Relaxed structures from a DFT study of these cases:
- an O vacancy with 2 Y in place of 2 Hf beside it near the interface of amorphous HfO2 on amorphous InGaZnO4
- an O vacancy near the interface of amorphous HfO2 on amorphous InGaZnO4

They can include metastable forms and reference structures, such as a clean host or a free molecule. Learned potentials proposed many of the starting structures, and made any amorphous part.

A periodic cell (Ga20Hf38In20O159Y2Zn20, charge +3, net moment 1 μB), relaxed in r2SCAN:
259
Lattice="11 0 0 0 11 0 0 0 26.3517" pbc="T T T"
O 7.816 1.062 0.157
O 6.018 8.446 0.205
In 1.675 9.356 0.264
O 4.313 5.743 0.444
O 5.162 0.122 0.471
Ga 0.796 4.386 0.747
O 3.387 8.305 0.69
O 10.248 5.59 0.782
In 9.5 2.205 0.95
Zn 5.12 2.075 0.996
O 0.163 7.942 1.158
O 7.568 9.879 1.622
O 7.1 5.412 1.712
Zn 6.833 7.426 1.678
In 4.812 9.591 1.831
In 1.801 1.092 1.897
In 9.648 9.516 1.908
O 0.698 10.297 1.902
O 0.629 2.858 1.983
Zn 7.198 0.676 2.089
O 1.737 5.399 2.051
O 3.566 2.226 2.202
Ga 8.942 5.534 2.179
In 3.586 6.593 2.215
O 6.54 2.44 2.313
O 8.661 7.467 2.292
Ga 0.622 6.85 2.588
O 9.158 0.92 2.738
O 9.155 3.708 2.655
O 3.207 10.568 2.766
O 5.241 7.773 2.868
Zn 2.914 3.84 2.961
Zn 6.203 4.198 3.031
O 1.994 7.873 3.182
O 5.838 10.946 3.395
O 4.489 4.894 3.501
O 10.361 5.97 3.634
Ga 1.743 9.687 3.584
Zn 4.202 1.049 3.719
In 0.019 3.867 3.81
Zn 8.252 2.425 3.966
O 10.137 9.222 3.966
O 1.179 0.581 4.137
O 1.898 3.954 4.624
O 7.465 5.931 4.578
In 8.959 7.543 4.599
In 10.169 0.252 4.667
In 5.598 7.073 4.84
Ga 6.739 10.306 4.863
O 6.758 3.165 5.015
O 7.119 8.566 5.009
O 3.51 6.627 5.092
O 10.082 2.614 5.185
O 8.139 0.519 5.298
O 2.397 9.527 5.343
O 3.714 1.852 5.435
In 3.53 4.603 5.716
Ga 7.155 4.714 5.93
In 2.052 0.528 6.122
Zn 5.47 2.014 6.104
Ga 2.887 7.963 6.135
O 5.807 10.969 6.319
O 5.48 5.35 6.439
O 0.012 10.555 6.544
O 9.711 7.419 6.589
O 4.682 8.28 6.78
Ga 10.572 3.046 6.932
Zn 0.149 8.652 7.027
Ga 7.819 0.832 7.121
O 8.339 4.717 7.32
O 1.693 7.451 7.41
O 0.955 1.856 7.5
O 0.03 4.75 7.457
Ga 4.765 9.98 7.488
O 6.549 2.069 7.729
Ga 9.636 6.005 7.75
O 9.25 2.013 7.79
O 3.076 4.302 7.835
Zn 5.378 6.767 7.827
O 3.052 10.602 7.821
O 8.506 10.479 8.136
Zn 1.637 5.664 8.22
In 10.47 0.313 8.479
Zn 2.204 2.656 8.668
O 7.122 7.03 8.66
In 7.899 3.372 8.922
O 0.424 9.392 9.012
O 5.799 10.214 9.001
In 7.592 8.941 9.162
O 4.062 2.297 9.281
Ga 2.255 9.763 9.332
Zn 5.694 1.218 9.372
Ga 4.394 4.219 9.401
O 4.415 6.142 9.385
O 9.996 6.662 9.493
O 3.692 8.681 9.767
O 6.228 4.291 9.883
O 9.45 3.938 10.183
O 1.828 5.792 10.212
O 7.246 1.882 10.352
Ga 10.732 8.184 10.388
O 10.189 0.816 10.533
O 1.423 2.753 10.53
O 2.142 0.097 10.557
In 6.303 6.35 10.563
Ga 3.127 7.088 10.607
O 9.082 9.271 10.653
Ga 4.964 9.633 10.818
O 6.442 8.472 11.013
O 5.124 0.463 11.144
Ga 9.679 5.591 11.106
O 3.708 3.988 11.213
O 1.521 8.269 11.19
In 8.272 0.426 11.333
In 3.344 1.66 11.277
Ga 1.766 4.349 11.37
In 10.37 2.648 11.603
Zn 0.628 10.963 11.64
Zn 7.069 3.377 11.842
O 7.893 5.491 11.776
O 4.429 6.61 11.984
O 10.212 7.22 12.086
O 10.992 4.612 12.188
O 4.261 9.371 12.549
O 8.47 2.18 12.742
In 8.681 8.624 12.668
Ga 4.144 4.918 12.813
O 10.807 9.624 12.883
Ga 1.046 8.207 13.006
O 0.533 1.497 13.052
O 7.957 10.563 13.147
O 5.839 4.201 13.152
Zn 5.466 8.071 13.217
O 3.361 1.002 13.293
O 2.349 3.817 13.278
Zn 7.256 5.766 13.593
O 1.861 6.668 13.619
O 7.237 7.654 13.687
Zn 3.514 10.18 14.121
Zn 10.834 10.992 14.187
Y 0.653 5.008 14.324
Hf 2.133 2.061 14.397
Hf 7.922 1.063 14.642
O 4.151 5.532 14.613
O 1.902 8.959 14.671
O 6.262 2.329 15.137
O 4.731 8.167 15.09
Hf 2.997 7.157 15.306
Hf 5.407 4.172 15.405
O 7.089 5.255 15.422
O 9.473 0.102 15.484
O 9.092 2.537 15.522
O 1.173 0.472 15.616
O 0.815 3.073 15.636
O 10.355 6.029 15.722
O 3.616 2.728 15.78
O 6.607 10.88 15.811
O 4.009 10.566 15.976
O 1.951 5.502 16.113
Y 8.904 4.517 16.287
Hf 5.08 1.187 16.359
Hf 5.688 9.136 16.628
Hf 10.533 1.569 16.695
Hf 1.155 9.742 16.797
O 7.392 8.149 16.929
O 2.235 7.928 17.092
O 10.654 8.3 17.138
Hf 1.982 3.648 17.409
O 5.418 4.503 17.379
Hf 0.522 6.442 17.396
O 10.896 4.318 17.645
O 4.881 7.534 17.78
O 10.538 10.754 17.831
O 5.821 1.619 18.094
Hf 8.918 8.904 18.107
O 1.095 1.961 18.159
O 8.135 4.863 18.21
Hf 6.57 6.303 18.213
O 2.331 10.368 18.227
O 9.38 2.168 18.285
O 3.388 2.67 18.504
O 5.156 9.987 18.522
O 2.077 5.34 18.64
O 7.956 10.586 18.605
Hf 3.485 8.632 19.006
Hf 5.195 3.394 19.173
O 7.996 7.405 19.22
Hf 9.76 3.999 19.341
O 10.512 6.203 19.268
Hf 9.547 0.6 19.602
Hf 2.517 1.01 19.582
O 1.6 7.944 19.694
Hf 6.233 0.31 19.793
O 5.695 5.527 19.772
O 9.929 8.982 19.968
O 6.821 2.643 20.174
O 4.514 1.344 20.374
Hf 1.304 5.918 20.392
O 0.426 0.357 20.522
O 2.899 10.086 20.589
O 0.412 4.115 20.672
O 4.194 7.757 20.671
O 9.576 2.395 20.787
O 8.638 5.019 20.754
Hf 9.228 7.02 20.845
O 4.212 3.914 20.866
O 8.046 0.294 20.977
Hf 0.765 9.292 21.03
O 2.21 2.102 21.326
O 5.919 10.024 21.477
Hf 4.611 5.828 21.632
O 0.121 7.186 21.742
Hf 7.487 3.595 21.763
Hf 0.319 2.339 21.858
O 7.828 7.965 21.902
O 2.495 6.043 21.991
Hf 4.102 9.32 22.245
Hf 4.061 2.408 22.319
O 6.474 5.273 22.324
Hf 7.816 9.92 22.451
O 2.016 8.82 22.61
O 9.978 9.668 22.584
O 8.983 5.762 22.82
O 3.955 0.306 22.853
O 6.114 2.49 22.907
O 5.036 7.452 23.099
O 4.077 4.369 23.239
O 8.633 3.029 23.343
O 0.535 0.876 23.444
O 0.349 3.459 23.524
Hf 7.143 6.816 23.541
Hf 1.479 7.072 23.455
O 8.454 0.212 24.096
O 7.154 8.843 24.165
O 3.196 2.194 24.314
Hf 10.342 10.489 24.4
Hf 9.649 4.456 24.467
O 3.925 9.326 24.521
O 6.066 0.375 24.578
Hf 7.223 2.075 24.62
O 0.061 6.086 24.578
O 2.9 6.424 24.712
Hf 4.061 0.3 24.875
O 5.866 5.938 24.936
O 0.546 8.69 24.915
Hf 1.146 2.111 24.994
O 8.501 6.348 25.097
Hf 3.896 4.403 25.188
Hf 4.524 7.48 25.341
O 5.495 3.118 25.733
O 8.184 3.62 25.733
Hf 7.184 10.078 25.819
O 10.693 3.36 25.921
Hf 10.112 7.326 25.863
O 10.747 0.846 25.954
O 2.176 3.746 26.035
O 9.219 9.276 25.964
O 2.324 0.425 26.123
Zn 6.706 4.803 26.282

A periodic cell (Ga20Hf38In20O159Y2Zn20), relaxed in r2SCAN:
259
Lattice="11 0 0 0 11 0 0 0 26.3517" pbc="T T T"
O 7.847 0.965 -0.001
O 6.087 8.33 0.058
In 1.738 9.274 0.228
O 5.15 0.065 0.467
O 4.431 5.66 0.472
Ga 0.907 4.325 0.716
O 3.471 8.246 0.699
In 9.445 2.178 0.85
O 10.391 5.58 0.935
Zn 5.258 1.996 1.011
O 0.248 7.968 1.115
O 7.619 9.764 1.513
Zn 7.059 7.584 1.615
O 7.228 5.479 1.74
In 4.857 9.593 1.849
In 9.742 9.654 1.834
In 1.938 1.073 1.922
O 0.818 10.309 1.854
O 0.879 2.909 2.035
O 1.886 5.409 1.955
Zn 7.288 0.592 2.054
O 3.721 2.196 2.223
In 3.683 6.627 2.215
O 6.695 2.466 2.306
Ga 9.027 5.561 2.334
O 8.883 7.533 2.276
Ga 0.709 6.803 2.473
O 9.303 0.846 2.567
O 9.277 3.69 2.676
O 5.421 7.797 2.763
Zn 6.192 4.248 2.899
O 3.257 10.491 2.87
Zn 2.995 3.8 2.951
O 2.024 7.86 3.172
O 5.909 10.926 3.439
O 4.532 4.989 3.495
Ga 1.652 9.662 3.592
Zn 4.284 0.984 3.748
O 10.514 5.995 3.661
Zn 8.156 2.544 3.836
In 0.191 3.929 3.787
O 10.433 9.438 3.922
O 1.304 0.769 4.071
O 7.765 6.158 4.434
In 9.236 7.753 4.496
In 10.291 0.537 4.584
O 2.075 4.156 4.631
In 5.904 7.377 4.737
Ga 6.939 10.557 4.895
O 6.792 3.467 4.975
O 3.805 7.08 5.029
O 7.41 8.826 4.99
O 8.27 0.897 5.188
O 10.315 2.781 5.228
O 3.848 1.854 5.399
O 2.168 9.63 5.444
In 3.713 5.057 5.556
Ga 7.366 5.003 5.81
In 2.106 0.819 6.09
Zn 5.509 2.356 6.104
Ga 3.174 8.295 6.22
O 5.791 5.854 6.326
O 6.151 0.33 6.385
O 10.087 7.751 6.396
O 0.086 10.985 6.515
O 4.918 8.783 6.78
Zn 0.517 9.053 6.752
Ga 10.765 3.342 6.932
Ga 7.904 1.254 7.085
O 0.238 5.071 7.34
O 8.473 5.148 7.253
Ga 9.879 6.351 7.531
O 1.965 7.786 7.492
O 1.145 2.213 7.592
O 3.405 4.817 7.589
Ga 5.054 10.444 7.578
O 9.329 2.438 7.75
O 6.604 2.512 7.707
Zn 5.877 7.285 7.672
O 3.304 10.99 7.74
Zn 1.844 5.945 8.087
O 8.669 10.886 8.051
In 10.576 0.751 8.487
O 7.444 7.654 8.687
In 7.889 3.78 8.875
O 0.817 9.996 8.936
Zn 2.256 2.746 9.045
O 5.924 10.789 9.144
Ga 4.389 4.925 9.232
O 4.75 6.903 9.228
O 10.384 7.158 9.174
In 7.752 9.587 9.321
Ga 2.594 10.46 9.371
Zn 5.747 1.792 9.598
O 4.129 3.073 9.555
O 9.508 4.533 9.871
O 6.255 4.851 9.937
O 2.67 5.867 9.991
Ga 0.041 8.707 10
O 2.302 1.006 10.268
O 3.793 9.417 10.332
O 7.473 2.312 10.406
Ga 3.41 7.572 10.445
O 10.446 1.402 10.483
In 6.49 6.92 10.533
Ga 9.711 6.175 10.602
O 1.476 3.525 10.702
O 9.485 9.491 10.671
O 1.527 8.081 10.905
O 6.624 9.058 11.088
Ga 5.232 10.321 11.295
O 5.129 1.153 11.395
In 10.556 3.48 11.419
O 8.307 6.79 11.543
In 3.457 2.35 11.597
Ga 1.9 5.187 11.575
Zn 0.987 0.621 11.678
In 8.796 1.204 11.804
Zn 7.136 3.697 11.816
O 0.062 5.705 11.762
O 4.733 7.086 11.99
O 3.477 4.345 12.103
In 8.416 8.773 12.46
O 8.865 3.182 12.551
Ga 1.414 8.264 12.798
O 1.658 10.07 12.77
O 7.666 10.879 12.834
Ga 4.606 5.465 12.925
O 10.603 0.917 13.112
O 2.324 1.542 13.149
O 2.205 6.565 13.134
O 6.068 4.384 13.197
O 10.471 8.279 13.202
O 4.903 10.218 13.194
O 0.565 3.871 13.503
Zn 5.324 8.393 13.65
Zn 10.825 10.118 13.799
O 7.164 8.029 13.892
Zn 3.141 10.833 13.886
Y 0.011 5.987 14.05
Hf 0.806 2.184 14.38
Hf 6.508 0.54 14.461
O 4.121 5.264 14.718
O 4.726 1.785 14.759
O 1.692 8.345 14.82
O 9.22 5.639 15.014
O 7.15 2.429 15.084
Zn 7.633 6.673 15.085
Hf 5.472 3.717 15.211
Hf 2.99 6.866 15.319
O 4.67 7.992 15.43
O 10.137 2.198 15.548
O 8.017 10.754 15.513
O 0.031 10.637 15.631
O 1.346 5.704 15.836
O 2.799 10.701 15.85
O 5.47 10.618 15.934
O 2.046 2.389 15.983
Y 8.719 3.826 15.983
O 6.662 5.122 16.079
Hf 9.436 0.581 16.478
Hf 4.132 1.111 16.598
Hf 1.352 9.456 16.588
O 7.521 7.648 16.833
O 4.67 3.286 17.016
Hf 5.859 8.909 17.026
O 10.657 7.883 17.148
O 2.451 7.602 17.232
O 10.866 4.154 17.44
Hf 0.745 6.279 17.679
Hf 1.592 3.101 17.762
O 8.229 4.416 18.009
O 5.098 7.278 18.034
O 9.92 10.285 17.995
O 5.639 1.166 18.056
O 9.069 1.801 18.134
Hf 6.722 5.853 18.085
Hf 8.92 8.438 18.223
O 3.124 1.826 18.405
O 7.277 9.729 18.352
O 1.935 10.049 18.38
O 4.709 9.777 18.57
O 2.113 4.902 18.689
O 0.571 1.829 18.931
Hf 5.005 2.866 19.112
Hf 3.47 8.221 19.067
Hf 9.73 3.671 19.163
O 7.995 6.904 19.241
O 10.53 5.774 19.341
O 5.652 4.826 19.389
Hf 9.754 0.495 19.605
O 1.54 7.447 19.642
Hf 6.171 10.995 19.698
Hf 2.402 0.483 19.829
O 9.925 8.41 20.027
O 6.689 2.195 20.139
O 4.411 1.031 20.424
Hf 1.341 5.518 20.532
O 8.584 4.58 20.554
O 2.887 9.628 20.643
O 8.143 10.808 20.61
O 4.19 7.305 20.707
O 0.41 10.908 20.68
O 9.482 2.147 20.81
O 4.014 3.618 20.805
O 0.35 3.848 20.783
Hf 9.204 6.49 20.927
Hf 0.659 8.844 21.081
O 2.138 1.787 21.436
O 5.931 9.763 21.465
Hf 7.481 3.278 21.634
Hf 4.595 5.445 21.612
O 0.139 6.78 21.813
O 7.83 7.671 21.819
Hf 0.26 2.137 21.905
O 2.504 5.719 22.118
O 6.485 5.046 22.158
Hf 4.035 2.132 22.318
Hf 4.123 9.033 22.308
Hf 7.882 9.616 22.317
O 2.024 8.491 22.623
O 10.065 9.35 22.554
O 3.957 0.03 22.843
O 6.076 2.248 22.834
O 8.923 5.569 22.903
O 5.064 7.269 23.143
O 4.148 4.131 23.243
O 8.587 2.831 23.3
O 0.544 0.711 23.466
O 0.316 3.292 23.538
Hf 7.196 6.605 23.522
Hf 1.498 6.809 23.545
O 8.488 10.972 23.913
O 7.281 8.634 24.071
O 3.179 1.948 24.256
Hf 9.631 4.329 24.369
Hf 10.352 10.309 24.352
O 6.083 0.182 24.544
O 3.891 9.143 24.543
Hf 7.174 1.945 24.599
O 0.045 5.909 24.674
O 2.949 6.229 24.771
Hf 4.085 0.134 24.875
O 5.871 5.682 24.868
O 0.587 8.521 24.902
Hf 1.158 1.96 25.019
Hf 4.03 4.277 25.207
O 8.439 6.261 25.3
Hf 4.589 7.327 25.355
O 5.521 2.893 25.657
O 8.21 3.52 25.691
Hf 7.272 9.938 25.74
O 10.735 0.721 25.907
Hf 10.124 7.204 25.927
O 9.285 9.188 25.91
O 10.747 3.295 25.965
O 2.267 3.606 25.992
O 2.359 0.335 26.127
Zn 7.004 4.958 26.267

A periodic cell (Ga20Hf38In20O159Y2Zn20, charge -1, net moment 1 μB), relaxed in r2SCAN:
259
Lattice="11 0 0 0 11 0 0 0 26.3517" pbc="T T T"
O 7.851 1.092 0.034
O 6.038 8.422 0.112
In 1.715 9.343 0.227
O 5.178 0.098 0.437
O 4.347 5.736 0.432
Ga 0.856 4.361 0.72
O 3.42 8.288 0.673
In 9.518 2.194 0.888
O 10.373 5.629 0.9
Zn 5.242 2.044 0.988
O 0.209 7.987 1.119
O 7.612 9.819 1.532
Zn 6.957 7.524 1.621
O 7.167 5.455 1.705
In 4.846 9.582 1.812
O 0.74 10.318 1.837
In 1.877 1.072 1.904
In 9.686 9.59 1.869
O 0.72 2.847 1.958
O 1.823 5.363 2.018
Zn 7.275 0.633 2.086
O 3.658 2.183 2.187
Ga 8.983 5.542 2.239
In 3.637 6.596 2.232
O 6.639 2.449 2.313
O 8.777 7.489 2.295
Ga 0.644 6.793 2.477
O 9.27 0.873 2.63
O 9.225 3.692 2.62
O 5.336 7.772 2.813
O 3.209 10.477 2.792
Zn 6.2 4.21 2.925
Zn 2.99 3.791 2.958
O 1.992 7.835 3.136
O 5.841 10.883 3.383
O 4.524 4.911 3.467
O 10.444 5.958 3.647
Ga 1.649 9.635 3.558
Zn 4.231 0.965 3.705
In 0.113 3.873 3.773
Zn 8.207 2.463 3.856
O 10.329 9.293 3.921
O 1.249 0.622 4.078
O 7.62 5.995 4.518
In 9.106 7.612 4.534
In 10.223 0.373 4.588
O 1.992 3.971 4.624
In 5.75 7.149 4.789
Ga 6.834 10.361 4.814
O 6.793 3.257 4.984
O 3.644 6.735 5.005
O 7.267 8.633 4.975
O 10.171 2.639 5.141
O 8.191 0.637 5.197
O 3.761 1.763 5.399
O 2.173 9.459 5.395
In 3.618 4.73 5.686
Ga 7.26 4.795 5.865
Zn 5.489 2.12 6.042
In 2.079 0.578 6.077
Ga 3.007 8 6.121
O 5.98 0.047 6.308
O 5.611 5.508 6.381
O 9.911 7.511 6.487
O 0.025 10.709 6.471
O 4.773 8.386 6.75
Zn 0.383 8.782 6.791
Ga 10.657 3.058 6.885
Ga 7.829 0.903 7.059
O 8.409 4.854 7.295
O 0.16 4.762 7.364
O 1.82 7.459 7.387
O 1.048 1.921 7.524
Ga 4.93 10.076 7.475
Ga 9.826 6.058 7.575
O 9.282 2.09 7.721
O 6.56 2.18 7.656
O 3.212 10.715 7.738
O 3.207 4.431 7.811
Zn 5.509 6.864 7.81
O 8.573 10.526 8.024
Zn 1.736 5.72 8.24
In 10.499 0.374 8.427
Zn 2.341 2.779 8.61
O 7.197 7.198 8.676
In 7.835 3.439 8.823
O 0.669 9.524 8.818
O 5.874 10.32 9.009
In 7.68 9.102 9.206
O 10.417 6.658 9.313
Ga 2.446 9.981 9.271
Zn 5.708 1.287 9.399
O 4.131 2.524 9.398
O 4.568 6.289 9.414
Ga 4.436 4.399 9.553
O 9.403 3.978 10.03
O 3.758 8.873 9.969
O 6.308 4.396 10.084
Ga 0.003 8.302 10.062
O 7.388 1.905 10.24
O 2.131 5.787 10.213
O 2.101 0.329 10.42
O 10.154 0.819 10.468
O 1.553 2.963 10.505
In 6.438 6.562 10.612
O 9.384 9.04 10.554
Ga 3.232 7.218 10.689
Ga 9.747 5.627 10.752
O 6.626 8.768 11.096
Ga 5.045 9.808 11.081
O 5.124 0.64 11.226
In 10.571 2.747 11.22
O 1.465 8.169 11.206
In 3.374 1.762 11.338
In 8.232 0.467 11.439
O 3.797 4.079 11.523
Ga 1.868 4.51 11.529
O 8.309 6.401 11.477
Zn 0.715 0.08 11.672
Zn 6.761 3.22 11.764
O 10.951 4.834 11.925
O 4.663 6.771 11.982
In 8.725 8.314 12.483
O 4.391 9.396 12.772
O 7.592 1.873 12.882
Ga 4.53 5.148 12.869
O 0.132 9.843 12.918
O 10.914 1.627 12.966
Ga 1.017 8.226 13.089
O 8.318 10.335 13.133
O 2.749 0.981 13.201
O 6.142 4.356 13.202
O 1.799 3.806 13.321
O 10.416 7.266 13.277
O 2.121 6.62 13.47
Zn 5.628 8.162 13.492
O 7.364 7.624 13.849
Zn 10.036 10.997 13.978
Y 0.371 5.429 14.108
Zn 3.4 10.306 14.074
Hf 1.498 2.102 14.285
Hf 7.217 1.245 14.72
O 4.29 5.419 14.694
O 1.951 8.752 14.746
O 5.331 2.249 15.079
O 7.641 3.098 15.334
Hf 3.082 7.004 15.281
Zn 8.365 7.093 15.345
O 4.77 8.147 15.322
Hf 5.91 4.237 15.351
O 0.766 0.298 15.488
O 9.004 0.73 15.495
O 0.048 2.981 15.598
O 6.026 10.879 15.751
O 2.773 2.528 15.851
O 10.055 6.117 15.867
O 1.729 5.509 16
O 3.372 10.633 15.992
O 7.185 5.66 16.101
Y 9.067 4.24 16.39
Hf 4.403 1.271 16.543
Hf 1.441 9.681 16.592
O 7.699 8.451 16.669
Hf 5.821 9.118 16.74
Hf 10.478 1.298 16.765
O 2.449 7.808 17.145
O 10.833 8.307 17.111
O 5.34 4.261 17.334
Hf 1.854 3.537 17.376
Hf 0.595 6.448 17.474
O 10.952 4.35 17.695
O 5.168 7.466 17.927
O 10.396 10.627 17.888
O 5.761 1.497 18.033
O 0.989 1.889 18.223
O 9.303 2.131 18.209
Hf 6.66 6.022 18.182
Hf 9.075 8.86 18.154
O 3.378 2.387 18.313
O 8.219 4.599 18.266
O 2.277 10.279 18.279
O 5.061 9.955 18.512
O 2.158 5.25 18.619
O 7.913 10.457 18.65
Hf 3.539 8.51 19.001
Hf 5.146 3.236 19.14
O 8.089 7.246 19.055
O 10.567 6.13 19.322
Hf 9.819 3.914 19.37
Hf 9.522 0.554 19.617
Hf 2.481 0.849 19.626
O 1.616 7.823 19.67
Hf 6.231 0.287 19.765
O 5.782 5.236 19.773
O 9.941 8.85 20.021
O 6.775 2.485 20.149
O 4.463 1.275 20.35
Hf 1.374 5.815 20.407
O 0.414 0.231 20.511
O 2.92 9.965 20.589
O 9.642 2.297 20.73
O 0.483 4.035 20.718
O 8.686 4.87 20.718
O 4.215 7.613 20.658
O 4.083 3.839 20.814
Hf 9.224 6.837 20.899
O 8.052 0.26 20.979
Hf 0.761 9.171 21.027
O 2.192 1.982 21.335
O 5.923 9.963 21.437
Hf 4.629 5.724 21.623
Hf 7.439 3.573 21.694
O 0.137 7.066 21.753
O 7.798 7.889 21.819
Hf 0.327 2.262 21.875
O 2.518 5.984 22.024
Hf 4.054 2.348 22.306
O 6.484 5.241 22.317
Hf 4.126 9.247 22.257
Hf 7.843 9.833 22.403
O 2.033 8.739 22.593
O 10.021 9.585 22.557
O 3.978 0.239 22.828
O 6.089 2.44 22.849
O 8.956 5.84 22.959
O 5.043 7.433 23.098
O 8.636 2.985 23.214
O 4.11 4.315 23.223
O 0.567 0.841 23.431
O 0.35 3.429 23.505
Hf 1.48 7.018 23.483
Hf 7.218 6.781 23.577
O 8.49 0.168 24.004
O 7.241 8.807 24.123
O 3.192 2.13 24.257
Hf 9.65 4.465 24.329
Hf 10.356 10.445 24.372
O 6.092 0.327 24.531
O 3.914 9.3 24.514
Hf 7.25 2.042 24.564
O 0.062 6.052 24.629
O 2.909 6.387 24.712
Hf 4.092 0.276 24.86
O 5.851 5.866 24.882
O 0.58 8.656 24.878
Hf 1.162 2.092 24.996
Hf 3.991 4.376 25.193
Hf 4.541 7.45 25.33
O 8.412 6.397 25.357
O 8.196 3.646 25.584
O 5.521 3.041 25.679
Hf 7.236 10.071 25.799
O 10.762 0.837 25.901
O 10.708 3.386 25.909
Hf 10.113 7.301 25.894
O 9.277 9.291 25.907
O 2.234 3.713 25.994
O 2.353 0.423 26.1
Zn 6.9 4.948 26.232
